Relaxed structures: GaAs0.875P0.125/AlAs0.5P0.5 on AlAs0.6875P0.3125(001)

Each layer is strained to the substrate's lattice, and an alloy is one quasirandom cell.

A superlattice of the two layers (Al24As35Ga24P13), relaxed in r2SCAN:
96
Lattice="7.9224 0 0 0 7.9224 0 0 0 33.4886" pbc="T T T"
Ga 4.005 3.998 0.735
Ga 0.006 7.921 0.706
Ga 3.955 7.883 0.682
Ga 7.876 3.964 0.761
As 1.984 3.966 2.122
P 5.935 3.968 2.122
As 1.985 7.918 2.119
As 5.937 7.919 2.105
Ga 1.986 1.982 3.53
Ga 5.937 2.023 3.487
Ga 1.98 5.941 3.536
Ga 5.942 5.902 3.491
As 3.971 1.986 4.931
As 7.913 1.987 4.935
As 3.971 5.937 4.929
As 7.912 5.936 4.931
Ga 3.969 0 6.342
Ga 3.962 3.962 6.348
Ga 7.921 3.97 6.361
Ga 7.914 7.914 6.352
As 1.988 3.97 7.772
As 5.934 3.969 7.772
As 1.988 7.913 7.772
As 5.935 7.914 7.772
Ga 1.983 1.986 9.178
Ga 5.939 1.98 9.169
Ga 2.026 5.935 9.218
Ga 5.897 5.941 9.206
As 3.969 1.986 10.589
As 7.915 1.988 10.588
P 3.971 5.935 10.588
As 7.915 5.934 10.585
Ga 3.968 7.877 11.949
Ga 4.005 4.004 11.978
Ga 7.877 3.964 12.018
Ga 7.917 7.919 11.985
As 1.989 3.968 13.37
P 5.933 3.969 13.372
As 1.989 7.915 13.374
As 5.934 7.916 13.392
Ga 1.986 1.984 14.78
Ga 5.936 2.036 14.754
Ga 1.981 5.939 14.789
Ga 5.94 5.887 14.762
As 3.965 1.998 16.197
As 7.919 1.997 16.195
As 3.965 5.925 16.199
As 7.918 5.925 16.197
Al 3.97 0.001 17.589
Al 0.039 3.968 17.644
Al 3.923 3.961 17.637
Al 7.913 7.916 17.596
P 1.986 3.969 19.01
As 5.937 3.968 19.026
As 1.985 7.916 19.007
As 5.936 7.915 19.028
Al 1.982 2.028 20.375
Al 5.941 1.982 20.433
Al 2.018 5.895 20.404
Al 5.902 5.939 20.462
As 0.019 1.995 21.825
As 3.943 1.994 21.824
As 0.016 5.928 21.818
P 3.942 5.926 21.804
Al 3.957 4.011 23.213
Al 0.051 7.919 23.22
Al 3.912 7.871 23.169
Al 0.003 3.966 23.264
P 1.996 3.976 24.567
P 5.925 3.978 24.566
P 1.998 7.907 24.569
As 5.927 7.908 24.566
Al 2.028 1.983 25.871
Al 5.893 2.029 25.918
Al 1.985 5.938 25.916
Al 5.939 5.896 25.962
As 0.016 1.994 27.268
P 3.943 1.995 27.268
P 0.017 5.927 27.264
P 3.945 5.928 27.267
Al 3.911 3.965 28.615
Al 0.008 7.872 28.62
Al 3.953 7.92 28.573
Al 0.053 4.01 28.661
P 1.998 3.98 30.024
As 5.927 3.978 30.002
As 1.997 7.906 30.033
As 5.925 7.905 30.007
Al 1.984 2.033 31.38
Al 5.939 1.984 31.395
Al 2.036 5.892 31.435
Al 5.887 5.938 31.45
As 0 1.999 32.801
As 3.962 1.997 32.807
As -0.001 5.924 32.8
P 3.962 5.923 32.828
